Relaxed structures from a DFT study of the Ir2Si-terminated MnP-type IrSi(101) / 7.3 Cl atoms per nm² / Ir2Si-terminated MnP-type IrSi(101) junction

They can include metastable forms and reference structures, such as a clean host or a free molecule. Learned potentials proposed many of the starting structures, and made any amorphous part.

The stack (Cl6Ir71Si71), relaxed in r2SCAN under constraints:
148
Lattice="8.978 0 0 -3.537 9.0969 0 0 0 40" pbc="T T F"
Ir 0.856 2.078 6.511
Ir 5.336 2.075 6.5
Ir -0.323 5.111 6.511
Ir 4.157 5.107 6.5
Ir -1.502 8.143 6.511
Ir 2.978 8.139 6.5
Si 7.606 2.957 6.714
Si 6.427 5.989 6.714
Si 5.248 9.022 6.714
Si 3.153 1.226 7.238
Si 1.974 4.258 7.238
Si 0.795 7.29 7.238
Si 5.537 0.408 8.221
Si 4.358 3.44 8.221
Si 3.179 6.472 8.221
Si -0.095 1.709 8.745
Si -1.274 4.741 8.745
Si -2.452 7.773 8.745
Ir 6.655 2.587 8.947
Ir 5.476 5.62 8.947
Ir 4.297 8.652 8.947
Ir 2.175 2.591 8.959
Ir 0.996 5.623 8.959
Ir -0.183 8.656 8.959
Ir 0.958 0.372 10.652
Ir 5.456 0.376 10.664
Ir -0.221 3.405 10.652
Ir 4.277 3.408 10.664
Ir -1.4 6.437 10.652
Ir 3.098 6.441 10.664
Si 3.227 1.255 10.866
Si 2.048 4.287 10.866
Si 0.869 7.319 10.866
Si 6.574 2.556 11.39
Si 5.395 5.588 11.39
Si 4.216 8.62 11.39
Si -0.025 1.735 12.36
Si -1.201 4.769 12.35
Si -2.367 7.806 12.356
Si 4.488 0.01 12.934
Si 3.324 3.046 12.878
Si 2.154 6.054 12.89
Ir 2.269 0.91 13.12
Ir 6.748 0.883 13.111
Ir 1.097 3.906 13.11
Ir 5.602 3.921 13.085
Ir -0.061 6.94 13.112
Ir 4.422 6.952 13.088
Ir -0.134 1.676 14.786
Ir 4.341 1.835 14.799
Ir -1.283 4.734 14.774
Ir 3.227 4.716 14.789
Ir 2.094 7.675 14.804
Ir -2.46 7.788 14.772
Si 6.642 2.602 15.009
Si 5.49 5.624 14.996
Si 4.303 8.634 15.013
Si -0.131 6.912 15.548
Si 2.191 0.871 15.601
Si 1.01 3.879 15.562
Si 4.634 0.069 16.446
Si 3.369 3.091 16.619
Si 2.272 6.066 16.58
Si 7.86 1.345 16.98
Si 6.799 4.376 16.997
Si 5.627 7.395 16.977
Ir 1.17 2.235 17.195
Ir 5.656 2.295 17.233
Ir 4.553 5.242 17.219
Ir 0.05 5.267 17.171
Ir 3.403 8.214 17.236
Ir -1.091 8.253 17.157
Cl -0.205 6.912 19.114
Cl 1.028 3.832 19.199
Cl 1.163 0.636 19.342
Cl 5.243 2.028 19.616
Cl 4.677 5.277 19.634
Cl 3.273 8.317 19.626
Ir 5.315 3.526 21.529
Ir -0.404 6.566 21.518
Ir 4.088 6.941 21.515
Ir 1.834 0.97 21.56
Ir 0.937 3.845 21.556
Si -1.437 4.434 21.731
Si -2.545 7.729 21.73
Si 1.948 5.982 22.083
Si 0.095 8.745 22.133
Si 3.088 2.936 22.384
Si 4.416 5.163 23.089
Si 5.543 1.967 23.202
Si 3.135 8.228 23.196
Si 1.019 0.492 23.711
Si -0.041 3.322 23.673
Si -1.407 6.324 23.725
Ir 3.387 1.121 23.927
Ir 6.684 4.076 23.934
Ir 0.983 7.292 23.899
Ir 5.441 7.482 23.912
Ir 7.679 1.197 24.003
Ir 2.114 4.457 23.969
Ir 0.952 2.082 25.593
Ir -0.261 5.072 25.624
Ir 4.302 5.17 25.58
Ir 3.092 8.026 25.64
Ir -1.426 8.136 25.627
Ir 5.362 2.111 25.651
Si 3.189 3.01 25.784
Si 0.891 8.998 25.841
Si 1.995 5.964 25.856
Si 7.706 1.206 26.369
Si 6.54 4.247 26.358
Si 5.399 7.288 26.358
Si 1.138 0.398 27.332
Si -0.041 3.43 27.332
Si -1.22 6.463 27.332
Si 4.484 1.699 27.857
Si 3.305 4.731 27.857
Si 2.126 7.764 27.857
Ir 2.255 2.578 28.059
Ir 6.753 2.582 28.071
Ir 1.076 5.61 28.059
Ir 5.574 5.614 28.071
Ir -0.103 8.643 28.059
Ir 4.395 8.646 28.071
Ir 1.056 0.367 29.775
Ir 5.536 0.363 29.764
Ir -0.123 3.399 29.775
Ir 4.357 3.395 29.764
Ir -1.302 6.431 29.775
Ir 3.178 6.427 29.764
Si 7.806 1.245 29.977
Si 6.627 4.278 29.977
Si 5.448 7.31 29.977
Si 2.174 2.546 30.502
Si 0.995 5.579 30.502
Si -0.184 8.611 30.502
Si 4.558 1.728 31.484
Si 3.379 4.76 31.484
Si 2.2 7.793 31.484
Si -1.074 3.029 32.009
Si -2.253 6.061 32.009
Si -3.432 9.094 32.009
Ir 2.375 0.879 32.223
Ir 6.855 0.876 32.211
Ir 1.196 3.912 32.223
Ir 5.676 3.908 32.211
Ir 0.017 6.944 32.223
Ir 4.497 6.94 32.211

One of the parted halves (Cl3Ir37Si37), relaxed in r2SCAN with the first 36 atoms held:
77
Lattice="8.978 0 0 -3.537 9.0969 0 0 0 40" pbc="T T F"
Ir 0.856 2.078 6.511
Ir 5.336 2.075 6.5
Ir -0.323 5.111 6.511
Ir 4.157 5.107 6.5
Ir -1.502 8.143 6.511
Ir 2.978 8.139 6.5
Si 7.606 2.957 6.714
Si 6.427 5.989 6.714
Si 5.248 9.022 6.714
Si 3.153 1.226 7.238
Si 1.974 4.258 7.238
Si 0.795 7.29 7.238
Si 5.537 0.408 8.221
Si 4.358 3.44 8.221
Si 3.179 6.472 8.221
Si -0.095 1.709 8.745
Si -1.274 4.741 8.745
Si -2.452 7.773 8.745
Ir 6.655 2.587 8.947
Ir 5.476 5.62 8.947
Ir 4.297 8.652 8.947
Ir 2.175 2.591 8.959
Ir 0.996 5.623 8.959
Ir -0.183 8.656 8.959
Ir 0.958 0.372 10.652
Ir 5.456 0.376 10.664
Ir -0.221 3.405 10.652
Ir 4.277 3.408 10.664
Ir -1.4 6.437 10.652
Ir 3.098 6.441 10.664
Si 3.227 1.255 10.866
Si 2.048 4.287 10.866
Si 0.869 7.319 10.866
Si 6.574 2.556 11.39
Si 5.395 5.588 11.39
Si 4.216 8.62 11.39
Si -1.208 4.767 12.337
Si -0.027 1.737 12.386
Si -2.35 7.812 12.369
Si 3.313 3.048 12.878
Si 2.178 6.053 12.875
Si 4.475 0.013 12.954
Ir 2.219 0.918 13.137
Ir 6.758 0.885 13.111
Ir 1.09 3.915 13.1
Ir 5.597 3.93 13.091
Ir -0.041 6.914 13.087
Ir 4.448 6.958 13.086
Ir -0.185 1.739 14.844
Ir 4.29 1.818 14.777
Ir -1.238 4.725 14.776
Ir 3.204 4.756 14.787
Ir -2.398 7.721 14.798
Ir 2.119 7.671 14.759
Si 6.585 2.592 14.982
Si 5.481 5.618 14.98
Si 4.381 8.631 15.015
Si -0.055 6.931 15.497
Si 1.01 3.922 15.558
Si 2.151 0.856 15.674
Si 4.716 0.108 16.457
Si 3.304 3.098 16.61
Si 2.323 6.086 16.623
Si 6.887 4.474 16.953
Si 7.762 1.309 17.068
Si 5.709 7.356 17.092
Ir 3.518 8.139 17.139
Ir 1.151 2.342 17.237
Ir 5.546 2.384 17.168
Ir 4.654 5.146 17.248
Ir 0.116 5.377 17.218
Ir -0.992 8.171 17.181
Ir 7.733 3.123 18.609
Si 5.609 3.945 19.1
Cl -0.216 6.951 19.138
Cl 0.914 3.073 19.568
Cl 4.684 3.735 20.92

One of the parted halves (Cl3Ir35Si35), relaxed in r2SCAN with the first 36 atoms held:
73
Lattice="8.978 0 0 -3.537 9.0969 0 0 0 40" pbc="T T F"
Si 6.573 2.556 27.623
Si 5.394 5.589 27.623
Si 4.215 8.621 27.623
Si 3.227 1.255 28.147
Si 2.048 4.288 28.147
Si 0.869 7.32 28.147
Ir 5.456 0.376 28.349
Ir 4.277 3.409 28.349
Ir 3.098 6.441 28.349
Ir 0.958 0.373 28.361
Ir -0.221 3.405 28.361
Ir -1.4 6.437 28.361
Ir 2.175 2.592 30.054
Ir 6.655 2.588 30.066
Ir 0.996 5.624 30.054
Ir 5.476 5.62 30.066
Ir -0.183 8.656 30.054
Ir 4.297 8.652 30.066
Si -0.095 1.709 30.268
Si -1.274 4.741 30.268
Si -2.453 7.774 30.268
Si 5.537 0.408 30.793
Si 4.358 3.44 30.793
Si 3.179 6.473 30.793
Si 3.153 1.226 31.775
Si 1.974 4.259 31.775
Si 0.795 7.291 31.775
Si 7.606 2.958 32.3
Si 6.427 5.99 32.3
Si 5.248 9.022 32.3
Ir 0.856 2.079 32.502
Ir 5.336 2.075 32.513
Ir -0.323 5.111 32.502
Ir 4.157 5.107 32.513
Ir -1.502 8.143 32.502
Ir 2.978 8.14 32.513
Cl 2.034 0.845 19.992
Cl 6.197 3.936 20.275
Cl 1.702 5.784 20.639
Si 8.055 1.541 21.925
Ir 5.693 2.229 21.911
Ir 1.329 2.264 21.897
Ir -1.166 8.347 21.856
Ir 3.385 8.628 21.937
Ir 4.896 4.937 21.957
Si 5.473 7.355 21.957
Si 2.99 6.311 22.225
Si 4.597 0.011 22.362
Si 3.452 3.08 22.722
Si -0.164 6.89 23.446
Si 2.157 0.826 23.507
Si 1.015 3.992 23.462
Si 6.582 2.654 24.015
Si 4.426 8.753 24.041
Si 5.509 5.525 24.09
Ir -0.168 1.942 24.223
Ir 3.114 4.95 24.182
Ir -2.437 7.597 24.202
Ir 1.984 7.698 24.154
Ir 4.432 1.497 24.261
Ir -1.134 4.791 24.28
Ir 2.245 0.806 25.899
Ir 6.8 0.9 25.912
Ir 1.169 3.899 25.934
Ir 5.576 3.889 25.887
Ir -0.111 7.043 25.936
Ir 4.407 6.97 25.912
Si 3.335 2.992 26.057
Si 2.103 6.098 26.125
Si 1.018 9.086 26.135
Si -0.003 1.751 26.646
Si -1.168 4.785 26.651
Si -2.407 7.786 26.652

One of the parted halves (Cl4Ir37Si37), relaxed in r2SCAN with the first 36 atoms held:
78
Lattice="8.978 0 0 -3.537 9.0969 0 0 0 40" pbc="T T F"
Ir 0.856 2.078 6.511
Ir 5.336 2.075 6.5
Ir -0.323 5.111 6.511
Ir 4.157 5.107 6.5
Ir -1.502 8.143 6.511
Ir 2.978 8.139 6.5
Si 7.606 2.957 6.714
Si 6.427 5.989 6.714
Si 5.248 9.022 6.714
Si 3.153 1.226 7.238
Si 1.974 4.258 7.238
Si 0.795 7.29 7.238
Si 5.537 0.408 8.221
Si 4.358 3.44 8.221
Si 3.179 6.472 8.221
Si -0.095 1.709 8.745
Si -1.274 4.741 8.745
Si -2.452 7.773 8.745
Ir 6.655 2.587 8.947
Ir 5.476 5.62 8.947
Ir 4.297 8.652 8.947
Ir 2.175 2.591 8.959
Ir 0.996 5.623 8.959
Ir -0.183 8.656 8.959
Ir 0.958 0.372 10.652
Ir 5.456 0.376 10.664
Ir -0.221 3.405 10.652
Ir 4.277 3.408 10.664
Ir -1.4 6.437 10.652
Ir 3.098 6.441 10.664
Si 3.227 1.255 10.866
Si 2.048 4.287 10.866
Si 0.869 7.319 10.866
Si 6.574 2.556 11.39
Si 5.395 5.588 11.39
Si 4.216 8.62 11.39
Si -0.025 1.737 12.372
Si -1.178 4.766 12.351
Si -2.387 7.808 12.37
Si 4.477 0.039 12.872
Si 3.344 3.016 12.883
Si 2.14 6.062 12.949
Ir 2.233 0.891 13.122
Ir 6.779 0.905 13.085
Ir 1.14 3.884 13.114
Ir 5.62 3.907 13.094
Ir -0.099 6.972 13.102
Ir 4.391 6.955 13.108
Ir -0.131 1.736 14.833
Ir 4.342 1.68 14.785
Ir -1.187 4.633 14.777
Ir 3.311 4.622 14.809
Ir -2.531 7.795 14.8
Ir 1.993 7.954 14.76
Si 6.598 2.551 14.992
Si 5.555 5.598 14.966
Si 4.274 8.674 15.038
Si -0.131 6.96 15.489
Si 1.091 3.909 15.575
Si 2.14 0.837 15.654
Si 2.356 6.189 16.366
Si 4.558 0.08 16.629
Si 3.383 3.01 16.613
Si 7.892 1.333 17.034
Si 6.983 4.435 16.983
Si 5.526 7.299 17.036
Ir 5.618 2.244 17.203
Ir 4.765 5.019 17.234
Ir 0.179 5.409 17.163
Ir -1.122 8.149 17.187
Ir 1.209 2.316 17.253
Ir 3.292 8.308 17.276
Ir -1.171 3.064 18.621
Si 5.686 3.861 19.107
Cl -0.343 6.888 19.108
Cl 0.996 3.093 19.563
Cl 3.337 8.326 19.575
Cl 4.774 3.714 20.928

One of the parted halves (Cl2Ir35Si35), relaxed in r2SCAN with the first 36 atoms held:
72
Lattice="8.978 0 0 -3.537 9.0969 0 0 0 40" pbc="T T F"
Si 6.573 2.556 27.623
Si 5.394 5.589 27.623
Si 4.215 8.621 27.623
Si 3.227 1.255 28.147
Si 2.048 4.288 28.147
Si 0.869 7.32 28.147
Ir 5.456 0.376 28.349
Ir 4.277 3.409 28.349
Ir 3.098 6.441 28.349
Ir 0.958 0.373 28.361
Ir -0.221 3.405 28.361
Ir -1.4 6.437 28.361
Ir 2.175 2.592 30.054
Ir 6.655 2.588 30.066
Ir 0.996 5.624 30.054
Ir 5.476 5.62 30.066
Ir -0.183 8.656 30.054
Ir 4.297 8.652 30.066
Si -0.095 1.709 30.268
Si -1.274 4.741 30.268
Si -2.453 7.774 30.268
Si 5.537 0.408 30.793
Si 4.358 3.44 30.793
Si 3.179 6.473 30.793
Si 3.153 1.226 31.775
Si 1.974 4.259 31.775
Si 0.795 7.291 31.775
Si 7.606 2.958 32.3
Si 6.427 5.99 32.3
Si 5.248 9.022 32.3
Ir 0.856 2.079 32.502
Ir 5.336 2.075 32.513
Ir -0.323 5.111 32.502
Ir 4.157 5.107 32.513
Ir -1.502 8.143 32.502
Ir 2.978 8.14 32.513
Cl 1.999 0.853 19.976
Cl 6.101 3.912 20.21
Ir -1.175 8.355 21.848
Si 8.026 1.545 21.942
Ir 1.318 2.25 21.895
Ir 5.666 2.232 21.902
Ir 4.86 4.926 21.94
Ir 3.362 8.617 21.922
Si 5.502 7.359 21.954
Si 4.584 0.027 22.331
Si 3.086 6.37 22.324
Si 3.434 3.059 22.724
Si 1.009 3.997 23.444
Si -0.166 6.901 23.441
Si 2.16 0.826 23.516
Si 6.575 2.659 24.008
Si 4.431 8.765 24.037
Si 5.514 5.522 24.082
Ir -0.168 1.95 24.225
Ir 3.118 4.936 24.188
Ir -2.44 7.6 24.203
Ir 1.973 7.741 24.182
Ir 4.434 1.49 24.269
Ir -1.136 4.791 24.271
Ir 2.245 0.803 25.904
Ir 6.802 0.908 25.919
Ir 1.17 3.903 25.927
Ir 5.574 3.896 25.889
Ir -0.116 7.041 25.933
Ir 4.412 6.96 25.909
Si 3.336 2.989 26.061
Si 2.102 6.1 26.127
Si 1.021 9.084 26.142
Si -0.005 1.753 26.647
Si -1.167 4.785 26.648
Si -2.408 7.784 26.653

One of the parted halves (Cl2Ir37Si37), relaxed in r2SCAN with the first 36 atoms held:
76
Lattice="8.978 0 0 -3.537 9.0969 0 0 0 40" pbc="T T F"
Ir 0.856 2.078 6.511
Ir 5.336 2.075 6.5
Ir -0.323 5.111 6.511
Ir 4.157 5.107 6.5
Ir -1.502 8.143 6.511
Ir 2.978 8.139 6.5
Si 7.606 2.957 6.714
Si 6.427 5.989 6.714
Si 5.248 9.022 6.714
Si 3.153 1.226 7.238
Si 1.974 4.258 7.238
Si 0.795 7.29 7.238
Si 5.537 0.408 8.221
Si 4.358 3.44 8.221
Si 3.179 6.472 8.221
Si -0.095 1.709 8.745
Si -1.274 4.741 8.745
Si -2.452 7.773 8.745
Ir 6.655 2.587 8.947
Ir 5.476 5.62 8.947
Ir 4.297 8.652 8.947
Ir 2.175 2.591 8.959
Ir 0.996 5.623 8.959
Ir -0.183 8.656 8.959
Ir 0.958 0.372 10.652
Ir 5.456 0.376 10.664
Ir -0.221 3.405 10.652
Ir 4.277 3.408 10.664
Ir -1.4 6.437 10.652
Ir 3.098 6.441 10.664
Si 3.227 1.255 10.866
Si 2.048 4.287 10.866
Si 0.869 7.319 10.866
Si 6.574 2.556 11.39
Si 5.395 5.588 11.39
Si 4.216 8.62 11.39
Si -1.211 4.773 12.334
Si -0.035 1.732 12.379
Si -2.341 7.808 12.371
Si 3.316 3.052 12.875
Si 2.178 6.065 12.878
Si 4.476 0.004 12.96
Ir 2.217 0.925 13.131
Ir 6.761 0.875 13.113
Ir 1.088 3.92 13.08
Ir 5.597 3.932 13.083
Ir -0.03 6.909 13.113
Ir 4.445 6.965 13.086
Ir -0.19 1.736 14.833
Ir 4.312 1.825 14.764
Ir -1.252 4.754 14.769
Ir 3.207 4.765 14.774
Ir -2.378 7.68 14.794
Ir 2.128 7.67 14.791
Si 6.598 2.608 14.982
Si 5.469 5.62 14.973
Si 4.406 8.62 15.022
Si 1.033 3.886 15.482
Si 2.157 0.911 15.618
Si -0.025 6.897 15.599
Si 4.744 0.119 16.484
Si 3.319 3.103 16.605
Si 2.313 6.101 16.658
Si 6.874 4.507 16.943
Si 7.754 1.312 17.072
Si 5.743 7.374 17.103
Ir -0.987 8.307 17.118
Ir 1.148 2.357 17.209
Ir 5.553 2.406 17.167
Ir 0.203 5.186 17.201
Ir 4.647 5.176 17.249
Ir 3.549 8.13 17.156
Ir 7.734 3.168 18.596
Si 5.612 3.975 19.099
Cl 0.938 3.325 19.477
Cl 4.672 3.802 20.924

One of the parted halves (Cl4Ir35Si35), relaxed in r2SCAN with the first 36 atoms held:
74
Lattice="8.978 0 0 -3.537 9.0969 0 0 0 40" pbc="T T F"
Si 6.573 2.556 27.623
Si 5.394 5.589 27.623
Si 4.215 8.621 27.623
Si 3.227 1.255 28.147
Si 2.048 4.288 28.147
Si 0.869 7.32 28.147
Ir 5.456 0.376 28.349
Ir 4.277 3.409 28.349
Ir 3.098 6.441 28.349
Ir 0.958 0.373 28.361
Ir -0.221 3.405 28.361
Ir -1.4 6.437 28.361
Ir 2.175 2.592 30.054
Ir 6.655 2.588 30.066
Ir 0.996 5.624 30.054
Ir 5.476 5.62 30.066
Ir -0.183 8.656 30.054
Ir 4.297 8.652 30.066
Si -0.095 1.709 30.268
Si -1.274 4.741 30.268
Si -2.453 7.774 30.268
Si 5.537 0.408 30.793
Si 4.358 3.44 30.793
Si 3.179 6.473 30.793
Si 3.153 1.226 31.775
Si 1.974 4.259 31.775
Si 0.795 7.291 31.775
Si 7.606 2.958 32.3
Si 6.427 5.99 32.3
Si 5.248 9.022 32.3
Ir 0.856 2.079 32.502
Ir 5.336 2.075 32.513
Ir -0.323 5.111 32.502
Ir 4.157 5.107 32.513
Ir -1.502 8.143 32.502
Ir 2.978 8.14 32.513
Cl 3.628 8.762 19.407
Cl 1.96 0.84 19.995
Cl 6.142 3.957 20.248
Cl 1.58 5.723 20.724
Ir 3.388 8.581 21.693
Ir -1.17 8.344 21.843
Ir 1.281 2.215 21.904
Ir 5.66 2.278 21.912
Ir 4.845 4.953 21.939
Si 7.971 1.559 22.046
Si 5.515 7.298 21.958
Si 2.919 6.306 22.24
Si 4.618 0.037 22.357
Si 3.403 3.062 22.729
Si -0.155 6.907 23.434
Si 2.157 0.807 23.514
Si 0.996 3.969 23.465
Si 6.571 2.672 24.03
Si 4.386 8.738 23.981
Si 5.499 5.518 24.071
Ir 2.046 7.745 24.084
Ir -0.185 1.919 24.25
Ir 3.107 4.928 24.183
Ir -2.452 7.596 24.198
Ir 4.434 1.512 24.275
Ir -1.13 4.812 24.287
Ir 2.24 0.809 25.901
Ir 6.796 0.882 25.921
Ir 1.167 3.88 25.936
Ir 5.571 3.906 25.889
Ir 4.401 6.961 25.909
Ir -0.093 7.07 25.911
Si 4.553 0.006 26.143
Si 3.339 2.993 26.058
Si 2.097 6.094 26.114
Si -2.411 7.787 26.646
Si -0.012 1.742 26.661
Si -1.164 4.789 26.653

One of the parted halves (Cl2Ir36Si36), relaxed in r2SCAN with the first 36 atoms held:
74
Lattice="8.978 0 0 -3.537 9.0969 0 0 0 40" pbc="T T F"
Ir 0.856 2.078 6.511
Ir 5.336 2.075 6.5
Ir -0.323 5.111 6.511
Ir 4.157 5.107 6.5
Ir -1.502 8.143 6.511
Ir 2.978 8.139 6.5
Si 7.606 2.957 6.714
Si 6.427 5.989 6.714
Si 5.248 9.022 6.714
Si 3.153 1.226 7.238
Si 1.974 4.258 7.238
Si 0.795 7.29 7.238
Si 5.537 0.408 8.221
Si 4.358 3.44 8.221
Si 3.179 6.472 8.221
Si -0.095 1.709 8.745
Si -1.274 4.741 8.745
Si -2.452 7.773 8.745
Ir 6.655 2.587 8.947
Ir 5.476 5.62 8.947
Ir 4.297 8.652 8.947
Ir 2.175 2.591 8.959
Ir 0.996 5.623 8.959
Ir -0.183 8.656 8.959
Ir 0.958 0.372 10.652
Ir 5.456 0.376 10.664
Ir -0.221 3.405 10.652
Ir 4.277 3.408 10.664
Ir -1.4 6.437 10.652
Ir 3.098 6.441 10.664
Si 3.227 1.255 10.866
Si 2.048 4.287 10.866
Si 0.869 7.319 10.866
Si 6.574 2.556 11.39
Si 5.395 5.588 11.39
Si 4.216 8.62 11.39
Si 0.017 1.754 12.372
Si -1.199 4.762 12.359
Si -2.388 7.802 12.362
Si 3.3 3.013 12.946
Si 2.161 6.11 12.885
Si 0.978 9.085 12.867
Ir 2.272 0.826 13.116
Ir 6.797 0.906 13.1
Ir 5.582 3.891 13.129
Ir 1.11 3.977 13.094
Ir -0.107 6.939 13.089
Ir 4.438 6.97 13.083
Ir 4.397 1.505 14.784
Ir -0.044 1.834 14.81
Ir -1.206 4.661 14.794
Ir 3.168 4.892 14.759
Ir -2.504 7.778 14.812
Ir 2.005 7.785 14.755
Si 6.635 2.559 14.963
Si 5.539 5.6 14.988
Si 4.324 8.739 14.986
Si -0.142 6.909 15.506
Si 2.157 0.815 15.646
Si 1.088 3.972 15.611
Si 3.49 3.07 16.353
Si 4.562 0.018 16.675
Si 2.457 6.233 16.667
Si 5.441 7.34 17.031
Si 8.072 1.503 17.099
Ir 5.782 2.236 17.089
Si 6.943 4.358 17.12
Ir 4.687 5.03 17.087
Ir 3.352 8.575 17.087
Ir 0.103 5.389 17.217
Ir -1.114 8.138 17.195
Ir 1.327 2.324 17.272
Cl -0.37 6.855 19.143
Cl 1.662 2.509 19.503

One of the parted halves (Cl4Ir36Si36), relaxed in r2SCAN with the first 36 atoms held:
76
Lattice="8.978 0 0 -3.537 9.0969 0 0 0 40" pbc="T T F"
Si 6.573 2.556 27.623
Si 5.394 5.589 27.623
Si 4.215 8.621 27.623
Si 3.227 1.255 28.147
Si 2.048 4.288 28.147
Si 0.869 7.32 28.147
Ir 5.456 0.376 28.349
Ir 4.277 3.409 28.349
Ir 3.098 6.441 28.349
Ir 0.958 0.373 28.361
Ir -0.221 3.405 28.361
Ir -1.4 6.437 28.361
Ir 2.175 2.592 30.054
Ir 6.655 2.588 30.066
Ir 0.996 5.624 30.054
Ir 5.476 5.62 30.066
Ir -0.183 8.656 30.054
Ir 4.297 8.652 30.066
Si -0.095 1.709 30.268
Si -1.274 4.741 30.268
Si -2.453 7.774 30.268
Si 5.537 0.408 30.793
Si 4.358 3.44 30.793
Si 3.179 6.473 30.793
Si 3.153 1.226 31.775
Si 1.974 4.259 31.775
Si 0.795 7.291 31.775
Si 7.606 2.958 32.3
Si 6.427 5.99 32.3
Si 5.248 9.022 32.3
Ir 0.856 2.079 32.502
Ir 5.336 2.075 32.513
Ir -0.323 5.111 32.502
Ir 4.157 5.107 32.513
Ir -1.502 8.143 32.502
Ir 2.978 8.14 32.513
Cl 5.816 1.777 19.426
Cl 2.009 0.756 19.858
Cl 2.146 5.52 20.139
Cl -1.331 4.677 20.153
Ir 5.745 1.974 21.716
Ir 1.346 2.116 21.796
Ir -1.165 8.435 21.809
Si 6.403 4.294 21.905
Ir 0.399 5.321 21.855
Ir 4.363 5.52 21.859
Si 5.627 7.492 21.945
Si 8.072 1.283 21.982
Ir 3.381 8.306 21.979
Si 4.57 0.016 22.446
Si 3.595 3.081 22.354
Si 2.269 6.155 22.919
Si 1.119 3.82 23.419
Si -0.21 6.937 23.399
Si 2.23 0.883 23.525
Si 6.666 2.54 23.932
Ir -1.366 4.704 23.972
Si 5.456 5.661 23.971
Si 4.307 8.682 24.093
Ir -0.08 1.746 24.216
Ir 4.408 1.693 24.241
Ir -2.447 7.791 24.233
Ir 3.32 4.527 24.296
Ir 1.943 7.986 24.334
Ir 2.262 0.932 25.934
Ir 6.777 0.939 25.928
Ir 1.073 3.92 25.891
Ir 5.655 3.91 25.902
Ir -0.102 6.873 25.886
Ir 4.41 6.923 25.893
Si 2.158 6.062 26.057
Si 4.449 0.006 26.177
Si 3.344 3.031 26.159
Si -1.186 4.763 26.578
Si -0.038 1.748 26.661
Si -2.363 7.798 26.654

One of the parted halves (Cl3Ir36Si36), relaxed in r2SCAN with the first 36 atoms held:
75
Lattice="8.978 0 0 -3.537 9.0969 0 0 0 40" pbc="T T F"
Ir 0.856 2.078 6.511
Ir 5.336 2.075 6.5
Ir -0.323 5.111 6.511
Ir 4.157 5.107 6.5
Ir -1.502 8.143 6.511
Ir 2.978 8.139 6.5
Si 7.606 2.957 6.714
Si 6.427 5.989 6.714
Si 5.248 9.022 6.714
Si 3.153 1.226 7.238
Si 1.974 4.258 7.238
Si 0.795 7.29 7.238
Si 5.537 0.408 8.221
Si 4.358 3.44 8.221
Si 3.179 6.472 8.221
Si -0.095 1.709 8.745
Si -1.274 4.741 8.745
Si -2.452 7.773 8.745
Ir 6.655 2.587 8.947
Ir 5.476 5.62 8.947
Ir 4.297 8.652 8.947
Ir 2.175 2.591 8.959
Ir 0.996 5.623 8.959
Ir -0.183 8.656 8.959
Ir 0.958 0.372 10.652
Ir 5.456 0.376 10.664
Ir -0.221 3.405 10.652
Ir 4.277 3.408 10.664
Ir -1.4 6.437 10.652
Ir 3.098 6.441 10.664
Si 3.227 1.255 10.866
Si 2.048 4.287 10.866
Si 0.869 7.319 10.866
Si 6.574 2.556 11.39
Si 5.395 5.588 11.39
Si 4.216 8.62 11.39
Si -0.016 1.743 12.36
Si -1.172 4.769 12.363
Si -2.394 7.801 12.364
Si 4.503 0.037 12.878
Si 3.337 3.012 12.878
Si 2.134 6.069 12.954
Ir 2.252 0.866 13.105
Ir 6.789 0.907 13.094
Ir 1.132 3.893 13.1
Ir 5.619 3.908 13.099
Ir -0.104 6.996 13.099
Ir 4.395 6.953 13.11
Ir 4.331 1.68 14.787
Ir -0.082 1.783 14.802
Ir 3.26 4.587 14.776
Ir -1.192 4.675 14.789
Ir -2.516 7.77 14.795
Ir 2.003 7.931 14.773
Si 6.63 2.587 14.98
Si 5.542 5.581 14.977
Si 4.296 8.712 15.036
Si -0.135 6.957 15.497
Si 2.14 0.831 15.626
Si 1.071 3.893 15.632
Si 2.385 6.164 16.428
Si 4.555 0.07 16.623
Si 3.417 3.022 16.623
Si 7.979 1.427 17.021
Si 5.521 7.334 17.028
Ir 5.751 2.276 17.116
Si 6.917 4.388 17.103
Ir 4.671 5.092 17.085
Ir 0.108 5.409 17.174
Ir -1.125 8.17 17.189
Ir 3.3 8.434 17.246
Ir 1.229 2.222 17.307
Cl -0.33 6.844 19.101
Cl 3.323 8.496 19.543
Cl 1.4 2.269 19.563
